Relaxed structures from a DFT study of Cu on Ga's site in GaN (P63mc)

They can include metastable forms and reference structures, such as a clean host or a free molecule. Learned potentials proposed many of the starting structures, and made any amorphous part.

A periodic cell (CuGa77N78, charge +1, net moment 3 μB), relaxed in HSE06:
156
Lattice="11.1438 -2.7574 5.1846 -1.592 -8.2721 10.3692 6.3679 -5.5148 -10.3692" pbc="T T T"
N 7.96 -6.439 -8.414
Ga 6.368 -7.36 -7.77
N 6.37 -7.354 -5.82
N 9.555 -7.352 -5.823
N 12.745 -7.352 -5.823
N 4.779 -4.594 -5.833
Ga 6.369 -9.194 -5.188
Ga 4.777 -6.436 -5.186
Ga 7.961 -6.436 -5.185
Ga 11.143 -6.432 -5.183
N 6.366 -9.195 -3.227
N 9.551 -9.191 -3.231
N 12.736 -9.191 -3.23
N 15.92 -9.197 -3.228
N 4.776 -6.434 -3.233
N 7.958 -6.434 -3.232
N 11.143 -6.434 -3.231
N 3.185 -3.676 -3.232
N 6.367 -3.677 -3.234
Ga 4.776 -10.119 -2.621
Ga 7.964 -10.108 -2.595
Ga 11.143 -10.111 -2.593
Ga 14.321 -10.116 -2.59
Ga 6.367 -7.352 -2.596
Ga 9.551 -7.352 -2.594
Ga 12.728 -7.356 -2.589
Ga 15.895 -7.367 -2.597
Ga 4.776 -4.595 -2.594
Ga 7.958 -4.596 -2.593
N 6.376 -12.87 -0.642
N 4.777 -10.106 -0.641
N 7.966 -10.107 -0.639
N 11.145 -10.11 -0.639
N 14.329 -10.111 -0.637
N 3.189 -7.362 -0.639
N 6.365 -7.361 -0.64
N 9.552 -7.351 -0.639
N 12.736 -7.353 -0.638
N 4.776 -4.597 -0.639
N 7.957 -4.598 -0.639
N 11.143 -4.595 -0.637
N 3.18 -1.832 -0.64
Cu 4.776 -11.95 -0.001
Ga 7.976 -11.926 0.013
Ga 11.144 -11.946 -0.001
Ga 14.326 -11.949 -0.004
Ga 6.395 -9.188 0.013
Ga 9.561 -9.185 0.001
Ga 12.737 -9.192 0.001
Ga 4.776 -6.434 0.002
Ga 7.962 -6.434 0
Ga 11.144 -6.434 -0.001
Ga 14.326 -6.433 -0.001
Ga 3.184 -3.68 0
Ga 6.366 -3.677 0
Ga 9.55 -3.679 -0.005
Ga 1.583 -0.943 0.013
N 9.553 -14.706 1.955
N 14.329 -11.952 1.957
N 4.776 -11.949 1.954
N 7.964 -11.946 1.955
N 11.144 -11.948 1.953
N 3.179 -9.189 1.956
N 6.373 -9.189 1.955
N 9.552 -9.191 1.954
N 12.737 -9.193 1.955
N 1.592 -6.434 1.953
N 4.776 -6.434 1.954
N 7.961 -6.432 1.954
N 11.145 -6.435 1.954
N 3.184 -3.678 1.953
N 6.368 -3.676 1.954
N 9.553 -3.675 1.956
Ga 6.392 -12.882 2.587
Ga 9.559 -12.87 2.594
Ga 12.733 -12.866 2.589
Ga 4.776 -10.082 2.587
Ga 7.966 -10.107 2.6
Ga 11.145 -10.109 2.592
Ga 14.329 -10.11 2.589
Ga 9.553 -7.352 2.592
Ga 12.737 -7.354 2.59
Ga 3.183 -7.345 2.595
Ga 6.37 -7.344 2.594
Ga 1.593 -4.596 2.592
Ga 4.777 -4.595 2.592
Ga 7.959 -4.594 2.589
Ga 11.144 -4.6 2.59
Ga 3.191 -1.844 2.594
Ga 6.369 -1.84 2.59
N 14.317 -15.629 4.543
N 6.365 -12.867 4.535
N 9.551 -12.868 4.546
N 12.731 -12.865 4.546
N 1.591 -10.11 4.55
N 4.776 -10.113 4.536
N 7.96 -10.11 4.548
N 11.144 -10.109 4.546
N 3.185 -7.352 4.547
N 9.552 -7.352 4.546
N 12.739 -7.356 4.545
N 6.369 -7.35 4.546
N 1.594 -4.595 4.548
N 4.78 -4.593 4.546
N 7.965 -4.588 4.546
N 11.145 -4.601 4.546
Ga 12.72 -14.684 5.199
Ga 4.776 -11.949 5.184
Ga 7.96 -11.947 5.184
Ga 11.135 -11.943 5.186
Ga 14.302 -11.946 5.198
Ga 3.183 -9.19 5.183
Ga 6.37 -9.189 5.183
Ga 9.552 -9.19 5.186
Ga 12.735 -9.192 5.184
Ga 1.593 -6.433 5.181
Ga 4.777 -6.432 5.185
Ga 7.962 -6.435 5.185
Ga 11.145 -6.445 5.185
Ga 3.186 -3.677 5.184
Ga 6.369 -3.676 5.187
Ga 9.563 -3.7 5.198
N 12.731 -14.703 7.141
N 7.957 -11.951 7.136
N 11.142 -11.949 7.139
N 3.184 -9.192 7.137
N 6.364 -9.192 7.136
N 9.55 -9.192 7.14
N 1.589 -6.434 7.142
N 4.773 -6.434 7.14
N 7.958 -6.435 7.138
N 11.144 -6.435 7.139
Ga -0.007 -7.349 7.748
Ga 9.549 -12.868 7.776
Ga 12.73 -12.864 7.785
Ga 1.593 -10.111 7.773
Ga 4.775 -10.111 7.776
Ga 7.957 -10.112 7.772
Ga 11.143 -10.11 7.774
Ga 3.184 -7.354 7.773
Ga 6.365 -7.354 7.774
Ga 9.551 -7.353 7.774
N 4.773 -10.11 9.731
N 7.956 -10.112 9.728
N 11.145 -10.111 9.73
N 3.174 -7.353 9.73
N 6.364 -7.354 9.731
N 9.551 -7.352 9.73
Ga 9.55 -9.193 10.348
Ga 11.141 -11.949 10.366
Ga 3.183 -9.192 10.371
Ga 6.365 -9.192 10.364
N 11.142 -11.947 12.327
N 6.37 -9.191 12.325
N 9.551 -9.193 12.31
Ga 7.965 -10.107 12.933

A periodic cell (CuGa77N78, charge -1, net moment 1 μB), relaxed in HSE06:
156
Lattice="11.1438 -2.7574 5.1846 -1.592 -8.2721 10.3692 6.3679 -5.5148 -10.3692" pbc="T T T"
N 7.961 -6.441 -8.414
Ga 6.367 -7.35 -7.782
N 6.365 -7.354 -5.824
N 9.545 -7.355 -5.823
N 12.713 -7.352 -5.821
N 4.772 -4.599 -5.824
Ga 6.368 -9.191 -5.182
Ga 4.775 -6.434 -5.187
Ga 7.956 -6.433 -5.189
Ga 11.136 -6.434 -5.186
N 6.372 -9.19 -3.235
N 9.553 -9.191 -3.23
N 12.735 -9.192 -3.231
N 15.916 -9.198 -3.229
N 4.776 -6.437 -3.23
N 7.959 -6.433 -3.232
N 11.14 -6.433 -3.229
N 3.184 -3.678 -3.232
N 6.367 -3.678 -3.235
Ga 4.778 -10.108 -2.563
Ga 7.958 -10.112 -2.589
Ga 11.144 -10.111 -2.593
Ga 14.329 -10.111 -2.595
Ga 6.369 -7.356 -2.588
Ga 9.55 -7.353 -2.592
Ga 12.736 -7.352 -2.595
Ga 15.925 -7.35 -2.61
Ga 4.777 -4.598 -2.594
Ga 7.959 -4.595 -2.595
N 6.447 -12.912 -0.649
N 7.967 -10.108 -0.638
N 11.148 -10.109 -0.638
N 14.327 -10.112 -0.639
N 4.778 -10.021 -0.648
N 9.556 -7.351 -0.637
N 12.735 -7.353 -0.638
N 3.172 -7.335 -0.636
N 6.383 -7.336 -0.637
N 4.781 -4.599 -0.639
N 7.965 -4.589 -0.641
N 11.145 -4.594 -0.641
N 3.195 -1.858 -0.637
Ga 7.956 -11.958 -0.007
Cu 4.775 -11.949 0.028
Ga 11.153 -11.95 0.001
Ga 14.332 -11.95 0.003
Ga 3.195 -9.193 -0.006
Ga 6.36 -9.193 -0.006
Ga 9.55 -9.193 -0.001
Ga 12.737 -9.191 0
Ga 4.778 -6.44 -0.004
Ga 7.964 -6.427 0.001
Ga 11.145 -6.432 0
Ga 14.329 -6.434 -0.003
Ga 3.188 -3.683 -0.001
Ga 6.37 -3.677 0
Ga 1.597 -0.91 -0.007
N 9.553 -3.679 1.95
N 9.551 -14.707 1.952
N 4.773 -11.95 1.983
N 7.966 -11.949 1.955
N 11.146 -11.948 1.956
N 14.326 -11.948 1.95
N 3.179 -9.187 1.955
N 6.371 -9.188 1.955
N 9.553 -9.191 1.955
N 12.736 -9.191 1.954
N 1.589 -6.433 1.956
N 4.776 -6.435 1.954
N 7.962 -6.432 1.955
N 11.144 -6.434 1.954
N 3.185 -3.681 1.955
N 6.369 -3.677 1.955
Ga 6.36 -12.865 2.573
Ga 9.551 -12.867 2.59
Ga 12.74 -12.87 2.596
Ga 4.775 -10.119 2.574
Ga 7.957 -10.113 2.587
Ga 11.144 -10.111 2.592
Ga 14.328 -10.114 2.598
Ga 3.183 -7.355 2.589
Ga 6.369 -7.356 2.59
Ga 9.552 -7.353 2.592
Ga 12.736 -7.352 2.593
Ga 1.591 -4.595 2.592
Ga 4.778 -4.597 2.592
Ga 7.964 -4.594 2.598
Ga 11.144 -4.592 2.595
Ga 3.182 -1.838 2.589
Ga 6.369 -1.836 2.596
N 14.251 -15.669 4.538
N 6.369 -12.869 4.544
N 9.55 -12.867 4.547
N 12.732 -12.865 4.547
N 1.592 -10.11 4.545
N 4.773 -10.109 4.544
N 7.958 -10.111 4.546
N 11.141 -10.11 4.547
N 3.183 -7.352 4.545
N 6.364 -7.358 4.547
N 9.551 -7.356 4.547
N 12.732 -7.35 4.547
N 1.592 -4.595 4.545
N 4.774 -4.598 4.547
N 7.95 -4.615 4.549
N 11.143 -4.599 4.546
Ga 12.741 -14.714 5.179
Ga 4.774 -11.95 5.172
Ga 7.957 -11.95 5.179
Ga 11.146 -11.951 5.183
Ga 3.184 -9.192 5.182
Ga 6.363 -9.196 5.18
Ga 9.55 -9.193 5.183
Ga 12.732 -9.187 5.185
Ga 1.591 -6.434 5.187
Ga 4.775 -6.435 5.183
Ga 7.956 -6.44 5.184
Ga 11.142 -6.428 5.183
Ga 3.183 -3.677 5.184
Ga 6.37 -3.675 5.18
Ga 9.547 -3.667 5.179
N 12.728 -14.705 7.14
N 7.959 -11.948 7.137
N 11.141 -11.947 7.139
N 3.183 -9.191 7.138
N 6.367 -9.193 7.138
N 9.551 -9.192 7.138
N 1.595 -6.432 7.134
N 4.777 -6.435 7.138
N 7.959 -6.438 7.14
N 11.142 -6.436 7.139
Ga 9.551 -12.867 7.775
Ga 12.738 -12.869 7.772
Ga 1.589 -10.11 7.781
Ga 4.774 -10.112 7.775
Ga 7.96 -10.11 7.778
Ga 11.142 -10.11 7.778
Ga 0.003 -7.354 7.806
Ga 3.182 -7.352 7.782
Ga 6.367 -7.355 7.777
Ga 9.552 -7.354 7.779
N 4.78 -10.112 9.729
N 7.964 -10.108 9.73
N 11.143 -10.109 9.731
N 3.208 -7.352 9.732
N 6.376 -7.354 9.729
N 9.555 -7.354 9.731
Ga 7.963 -11.944 10.372
Ga 11.145 -11.948 10.371
Ga 3.183 -9.191 10.365
Ga 6.37 -9.192 10.371
Ga 9.553 -9.19 10.385
N 11.144 -11.953 12.318
N 6.366 -9.19 12.319
N 9.553 -9.191 12.333
Ga 7.959 -10.111 12.992

A periodic cell (CuGa77N78, net moment 2 μB), relaxed in HSE06:
156
Lattice="11.1438 -2.7574 5.1846 -1.592 -8.2721 10.3692 6.3679 -5.5148 -10.3692" pbc="T T T"
N 7.965 -6.452 -8.412
Ga 6.37 -7.361 -7.774
N 6.369 -7.355 -5.822
N 9.559 -7.356 -5.821
N 12.752 -7.349 -5.821
N 4.778 -4.596 -5.835
Ga 6.367 -9.193 -5.183
Ga 4.776 -6.435 -5.189
Ga 7.962 -6.436 -5.188
Ga 11.15 -6.434 -5.185
N 6.367 -9.19 -3.23
N 9.549 -9.194 -3.229
N 12.735 -9.192 -3.231
N 15.922 -9.2 -3.23
N 4.775 -6.433 -3.235
N 7.96 -6.433 -3.234
N 11.144 -6.436 -3.231
N 3.184 -3.68 -3.236
N 6.368 -3.677 -3.237
Ga 4.768 -10.098 -2.582
Ga 7.955 -10.112 -2.591
Ga 11.142 -10.112 -2.593
Ga 14.326 -10.114 -2.594
Ga 6.367 -7.352 -2.593
Ga 9.551 -7.354 -2.594
Ga 12.736 -7.354 -2.595
Ga 15.917 -7.361 -2.61
Ga 4.777 -4.596 -2.595
Ga 7.959 -4.596 -2.595
N 6.378 -12.923 -0.625
N 7.95 -10.115 -0.637
N 11.14 -10.112 -0.639
N 14.327 -10.11 -0.641
N 4.749 -10.039 -0.644
N 9.551 -7.355 -0.64
N 12.736 -7.354 -0.641
N 3.172 -7.329 -0.641
N 6.373 -7.342 -0.64
N 4.782 -4.596 -0.641
N 7.964 -4.592 -0.64
N 11.143 -4.596 -0.639
N 3.194 -1.855 -0.64
Ga 7.948 -11.953 0.005
Cu 4.812 -11.91 -0.034
Ga 11.14 -11.95 -0.002
Ga 14.325 -11.948 -0.003
Ga 6.357 -9.185 -0.004
Ga 9.545 -9.194 -0.003
Ga 12.733 -9.192 -0.003
Ga 4.775 -6.433 -0.004
Ga 7.962 -6.43 -0.001
Ga 11.143 -6.436 -0.003
Ga 14.329 -6.436 -0.006
Ga 3.188 -3.686 -0.001
Ga 6.37 -3.676 -0.001
Ga 1.597 -0.948 0.005
N 4.783 -11.957 1.95
N 14.321 -11.943 1.947
N 9.556 -14.71 1.955
N 7.962 -11.952 1.955
N 11.142 -11.95 1.952
N 3.176 -9.183 1.953
N 6.369 -9.187 1.951
N 9.548 -9.193 1.952
N 12.731 -9.191 1.95
N 1.588 -6.434 1.955
N 4.775 -6.434 1.953
N 7.961 -6.431 1.954
N 11.142 -6.437 1.951
N 3.186 -3.684 1.955
N 6.371 -3.676 1.955
N 9.556 -3.673 1.956
Ga 6.375 -12.884 2.575
Ga 9.553 -12.871 2.591
Ga 12.736 -12.863 2.591
Ga 4.772 -10.102 2.567
Ga 7.956 -10.112 2.589
Ga 11.141 -10.11 2.59
Ga 14.325 -10.106 2.591
Ga 6.368 -7.35 2.59
Ga 9.551 -7.355 2.59
Ga 12.735 -7.354 2.589
Ga 3.182 -7.348 2.593
Ga 1.591 -4.598 2.595
Ga 4.779 -4.597 2.592
Ga 7.964 -4.593 2.593
Ga 11.145 -4.601 2.592
Ga 3.191 -1.847 2.594
Ga 6.375 -1.838 2.592
N 6.367 -12.871 4.535
N 9.551 -12.869 4.545
N 12.732 -12.858 4.545
N 1.591 -10.111 4.545
N 4.774 -10.114 4.53
N 7.957 -10.113 4.543
N 11.139 -10.109 4.545
N 3.183 -7.351 4.548
N 6.367 -7.352 4.545
N 9.549 -7.357 4.545
N 12.734 -7.35 4.544
N 1.593 -4.597 4.55
N 4.781 -4.594 4.547
N 7.967 -4.593 4.548
N 11.147 -4.61 4.546
N 14.331 -15.639 4.55
Ga 12.75 -14.688 5.19
Ga 4.776 -11.951 5.176
Ga 7.957 -11.951 5.179
Ga 11.14 -11.946 5.183
Ga 14.318 -11.925 5.182
Ga 3.184 -9.193 5.179
Ga 6.365 -9.193 5.177
Ga 9.547 -9.194 5.183
Ga 12.728 -9.184 5.184
Ga 1.589 -6.436 5.189
Ga 4.776 -6.433 5.184
Ga 7.96 -6.435 5.183
Ga 11.142 -6.442 5.185
Ga 3.186 -3.679 5.186
Ga 6.375 -3.675 5.184
Ga 9.57 -3.685 5.19
N 12.736 -14.704 7.139
N 7.958 -11.95 7.134
N 11.141 -11.949 7.138
N 3.184 -9.194 7.135
N 6.365 -9.194 7.133
N 9.549 -9.193 7.137
N 1.585 -6.439 7.146
N 4.773 -6.436 7.139
N 7.957 -6.437 7.137
N 11.142 -6.44 7.139
Ga 9.55 -12.868 7.775
Ga 12.735 -12.865 7.777
Ga 1.593 -10.115 7.775
Ga 4.776 -10.112 7.775
Ga 7.958 -10.112 7.774
Ga 11.141 -10.111 7.777
Ga -0.009 -7.359 7.786
Ga 3.18 -7.356 7.777
Ga 6.365 -7.356 7.774
Ga 9.55 -7.356 7.776
N 4.779 -10.11 9.73
N 7.962 -10.109 9.73
N 11.143 -10.111 9.731
N 3.178 -7.356 9.731
N 6.365 -7.354 9.729
N 9.551 -7.352 9.73
Ga 11.143 -11.95 10.369
Ga 7.962 -11.947 10.368
Ga 3.184 -9.196 10.368
Ga 6.37 -9.191 10.369
Ga 9.554 -9.189 10.369
N 11.143 -11.953 12.323
N 6.375 -9.191 12.327
N 9.556 -9.183 12.324
Ga 7.975 -10.104 12.957

A periodic cell (CuGa77N78, charge -1, net moment 1 μB), relaxed in HSE06:
156
Lattice="11.1438 -2.7574 5.1846 -1.592 -8.2721 10.3692 6.3679 -5.5148 -10.3692" pbc="T T T"
N 7.962 -6.441 -8.416
Ga 6.367 -7.349 -7.783
N 6.366 -7.353 -5.826
N 9.546 -7.354 -5.825
N 12.714 -7.352 -5.823
N 4.772 -4.598 -5.826
Ga 6.369 -9.19 -5.184
Ga 4.775 -6.433 -5.188
Ga 7.956 -6.432 -5.19
Ga 11.136 -6.434 -5.187
N 6.373 -9.19 -3.237
N 9.553 -9.19 -3.232
N 12.735 -9.192 -3.233
N 15.916 -9.198 -3.231
N 4.776 -6.436 -3.232
N 7.96 -6.433 -3.234
N 11.14 -6.433 -3.231
N 3.185 -3.678 -3.233
N 6.367 -3.677 -3.237
Ga 4.778 -10.107 -2.564
Ga 7.958 -10.112 -2.591
Ga 11.145 -10.11 -2.594
Ga 14.329 -10.11 -2.596
Ga 6.369 -7.356 -2.589
Ga 9.55 -7.352 -2.593
Ga 12.736 -7.351 -2.596
Ga 15.925 -7.35 -2.611
Ga 4.777 -4.597 -2.595
Ga 7.959 -4.594 -2.597
N 6.448 -12.911 -0.65
N 7.967 -10.107 -0.639
N 11.148 -10.108 -0.639
N 14.327 -10.111 -0.64
N 4.778 -10.02 -0.65
N 9.556 -7.35 -0.639
N 12.736 -7.352 -0.64
N 3.173 -7.335 -0.638
N 6.383 -7.335 -0.638
N 4.782 -4.599 -0.64
N 7.966 -4.588 -0.642
N 11.146 -4.594 -0.642
N 3.195 -1.857 -0.639
Ga 7.957 -11.957 -0.008
Cu 4.775 -11.949 0.026
Ga 11.153 -11.949 0
Ga 14.333 -11.949 0.001
Ga 3.195 -9.193 -0.008
Ga 6.36 -9.193 -0.008
Ga 9.551 -9.192 -0.003
Ga 12.738 -9.19 -0.001
Ga 4.779 -6.44 -0.006
Ga 7.965 -6.427 -0.001
Ga 11.146 -6.431 -0.001
Ga 14.33 -6.434 -0.005
Ga 3.188 -3.682 -0.003
Ga 6.37 -3.676 -0.002
Ga 1.597 -0.909 -0.009
N 14.327 -11.947 1.949
N 9.553 -3.678 1.948
N 9.552 -14.707 1.951
N 4.774 -11.95 1.981
N 7.966 -11.948 1.954
N 11.147 -11.947 1.954
N 3.18 -9.186 1.954
N 6.372 -9.187 1.954
N 9.554 -9.19 1.953
N 12.736 -9.19 1.953
N 1.589 -6.432 1.954
N 4.777 -6.434 1.952
N 7.962 -6.432 1.954
N 11.144 -6.434 1.953
N 3.186 -3.68 1.954
N 6.37 -3.676 1.953
Ga 6.361 -12.864 2.571
Ga 9.552 -12.867 2.588
Ga 12.74 -12.869 2.594
Ga 4.775 -10.119 2.572
Ga 7.957 -10.112 2.585
Ga 11.145 -10.11 2.591
Ga 14.328 -10.113 2.596
Ga 3.184 -7.354 2.588
Ga 6.369 -7.355 2.588
Ga 9.552 -7.352 2.591
Ga 12.736 -7.352 2.591
Ga 1.592 -4.594 2.59
Ga 4.778 -4.597 2.59
Ga 7.964 -4.593 2.596
Ga 11.144 -4.591 2.594
Ga 3.183 -1.837 2.587
Ga 6.37 -1.835 2.594
N 14.251 -15.668 4.537
N 6.37 -12.869 4.542
N 9.55 -12.866 4.545
N 12.732 -12.865 4.546
N 1.592 -10.109 4.544
N 4.774 -10.108 4.543
N 7.959 -10.11 4.544
N 11.141 -10.109 4.546
N 3.183 -7.352 4.544
N 6.365 -7.358 4.545
N 9.551 -7.355 4.546
N 12.733 -7.35 4.546
N 1.592 -4.595 4.543
N 4.774 -4.597 4.545
N 7.95 -4.614 4.547
N 11.143 -4.598 4.545
Ga 12.741 -14.714 5.177
Ga 11.146 -11.951 5.181
Ga 4.774 -11.95 5.17
Ga 7.957 -11.949 5.178
Ga 3.184 -9.191 5.18
Ga 6.364 -9.195 5.179
Ga 9.55 -9.192 5.182
Ga 12.732 -9.187 5.183
Ga 1.592 -6.433 5.185
Ga 4.775 -6.435 5.182
Ga 7.956 -6.439 5.183
Ga 11.142 -6.428 5.182
Ga 3.183 -3.676 5.183
Ga 6.37 -3.675 5.179
Ga 9.548 -3.666 5.177
N 12.728 -14.705 7.139
N 7.96 -11.947 7.135
N 11.142 -11.947 7.137
N 3.183 -9.191 7.137
N 6.367 -9.193 7.136
N 9.551 -9.191 7.136
N 1.596 -6.432 7.132
N 4.777 -6.434 7.136
N 7.959 -6.438 7.138
N 11.143 -6.435 7.138
Ga 9.552 -12.866 7.774
Ga 12.738 -12.869 7.77
Ga 1.59 -10.109 7.78
Ga 4.774 -10.111 7.773
Ga 7.96 -10.109 7.776
Ga 11.143 -10.11 7.777
Ga 0.004 -7.354 7.805
Ga 3.182 -7.351 7.78
Ga 6.368 -7.354 7.776
Ga 9.553 -7.353 7.777
N 4.78 -10.111 9.728
N 7.964 -10.107 9.729
N 11.143 -10.109 9.73
N 3.209 -7.352 9.731
N 6.376 -7.353 9.728
N 9.555 -7.354 9.73
Ga 7.963 -11.944 10.37
Ga 11.145 -11.947 10.37
Ga 3.183 -9.19 10.363
Ga 6.371 -9.191 10.37
Ga 9.554 -9.19 10.384
N 11.144 -11.952 12.317
N 6.366 -9.189 12.317
N 9.553 -9.191 12.331
Ga 7.959 -10.11 12.991

A periodic cell (CuGa77N78, charge -2), relaxed in HSE06:
156
Lattice="11.1438 -2.7574 5.1846 -1.592 -8.2721 10.3692 6.3679 -5.5148 -10.3692" pbc="T T T"
N 7.964 -6.44 -8.412
Ga 6.367 -7.341 -7.785
N 6.365 -7.352 -5.825
N 9.545 -7.357 -5.823
N 12.71 -7.349 -5.821
N 4.756 -4.608 -5.799
Ga 6.37 -9.19 -5.187
Ga 4.772 -6.437 -5.179
Ga 7.957 -6.436 -5.182
Ga 11.137 -6.435 -5.188
N 6.377 -9.192 -3.248
N 9.555 -9.191 -3.232
N 12.735 -9.192 -3.233
N 15.915 -9.197 -3.229
N 4.776 -6.444 -3.223
N 7.958 -6.439 -3.225
N 11.139 -6.435 -3.23
N 3.181 -3.676 -3.224
N 6.366 -3.678 -3.241
Ga 4.778 -10.118 -2.563
Ga 7.955 -10.114 -2.591
Ga 11.145 -10.111 -2.594
Ga 14.333 -10.108 -2.599
Ga 6.367 -7.367 -2.58
Ga 9.55 -7.354 -2.59
Ga 12.74 -7.351 -2.598
Ga 15.936 -7.344 -2.601
Ga 4.778 -4.6 -2.597
Ga 7.956 -4.596 -2.601
N 6.481 -12.932 -0.687
N 4.779 -9.982 -0.687
N 7.97 -10.108 -0.641
N 11.149 -10.107 -0.638
N 14.326 -10.113 -0.642
N 9.557 -7.351 -0.636
N 12.733 -7.353 -0.638
N 3.167 -7.335 -0.633
N 6.389 -7.336 -0.631
N 4.782 -4.603 -0.639
N 7.966 -4.588 -0.645
N 11.147 -4.597 -0.647
N 3.193 -1.863 -0.632
Ga 7.932 -11.961 -0.007
Ga 14.332 -11.951 -0.002
Ga 11.152 -11.95 0.001
Ga 3.21 -9.215 -0.009
Ga 6.346 -9.214 -0.007
Ga 9.547 -9.196 -0.001
Ga 12.739 -9.191 0
Ga 4.779 -6.449 -0.008
Ga 7.963 -6.427 0
Ga 11.145 -6.432 0
Ga 14.327 -6.435 0.004
Ga 3.189 -3.683 -0.003
Ga 6.37 -3.677 -0.003
Ga 1.587 -0.888 -0.008
Cu 4.777 -11.947 0.059
N 14.322 -11.949 1.937
N 9.556 -3.682 1.935
N 9.553 -14.708 1.952
N 7.966 -11.951 1.958
N 11.147 -11.947 1.956
N 3.182 -9.186 1.956
N 6.37 -9.187 1.959
N 9.552 -9.192 1.956
N 12.737 -9.192 1.955
N 1.589 -6.431 1.954
N 4.777 -6.434 1.953
N 7.963 -6.43 1.956
N 11.144 -6.436 1.954
N 3.188 -3.682 1.954
N 6.372 -3.676 1.953
N 4.775 -11.95 2.122
Ga 6.35 -12.859 2.582
Ga 9.549 -12.867 2.587
Ga 12.743 -12.872 2.593
Ga 4.775 -10.132 2.583
Ga 7.95 -10.117 2.585
Ga 11.144 -10.112 2.591
Ga 14.329 -10.124 2.603
Ga 3.185 -7.359 2.585
Ga 6.37 -7.358 2.587
Ga 9.551 -7.353 2.591
Ga 12.736 -7.353 2.595
Ga 1.592 -4.593 2.587
Ga 4.781 -4.597 2.59
Ga 7.971 -4.588 2.6
Ga 11.144 -4.588 2.592
Ga 3.181 -1.836 2.586
Ga 6.376 -1.832 2.598
N 14.218 -15.687 4.496
N 9.553 -12.867 4.547
N 12.732 -12.865 4.543
N 1.593 -10.111 4.544
N 7.958 -10.111 4.547
N 11.14 -10.111 4.546
N 6.365 -7.357 4.546
N 9.552 -7.357 4.546
N 12.73 -7.351 4.549
N 3.182 -7.349 4.542
N 1.594 -4.594 4.537
N 4.776 -4.597 4.546
N 7.952 -4.618 4.549
N 11.143 -4.601 4.542
N 6.384 -12.879 4.569
N 4.772 -10.092 4.569
Ga 4.773 -11.951 5.149
Ga 12.766 -14.718 5.175
Ga 7.96 -11.952 5.183
Ga 11.152 -11.956 5.179
Ga 3.182 -9.188 5.189
Ga 6.362 -9.193 5.184
Ga 9.549 -9.194 5.179
Ga 12.732 -9.189 5.183
Ga 1.591 -6.432 5.182
Ga 4.775 -6.435 5.181
Ga 7.956 -6.437 5.181
Ga 11.142 -6.422 5.181
Ga 3.185 -3.678 5.182
Ga 6.377 -3.671 5.176
Ga 9.558 -3.643 5.175
N 12.728 -14.708 7.141
N 7.963 -11.947 7.141
N 11.145 -11.95 7.136
N 3.176 -9.187 7.145
N 6.368 -9.192 7.141
N 9.552 -9.191 7.134
N 1.597 -6.428 7.121
N 4.775 -6.435 7.136
N 7.958 -6.438 7.137
N 11.143 -6.432 7.136
Ga 9.554 -12.869 7.772
Ga 12.746 -12.874 7.769
Ga 1.581 -10.104 7.789
Ga 4.77 -10.114 7.769
Ga 7.96 -10.109 7.775
Ga 11.145 -10.112 7.772
Ga 6.366 -7.353 7.775
Ga 9.554 -7.351 7.772
Ga -0.005 -7.35 7.806
Ga 3.173 -7.348 7.787
N 4.777 -10.113 9.724
N 7.963 -10.107 9.722
N 11.145 -10.11 9.721
N 6.376 -7.352 9.723
N 9.556 -7.352 9.721
N 3.213 -7.348 9.735
Ga 7.964 -11.945 10.365
Ga 11.146 -11.949 10.367
Ga 3.178 -9.188 10.362
Ga 6.368 -9.191 10.365
Ga 9.554 -9.19 10.375
N 11.141 -11.956 12.306
N 6.363 -9.186 12.304
N 9.553 -9.191 12.306
Ga 7.966 -10.106 12.989
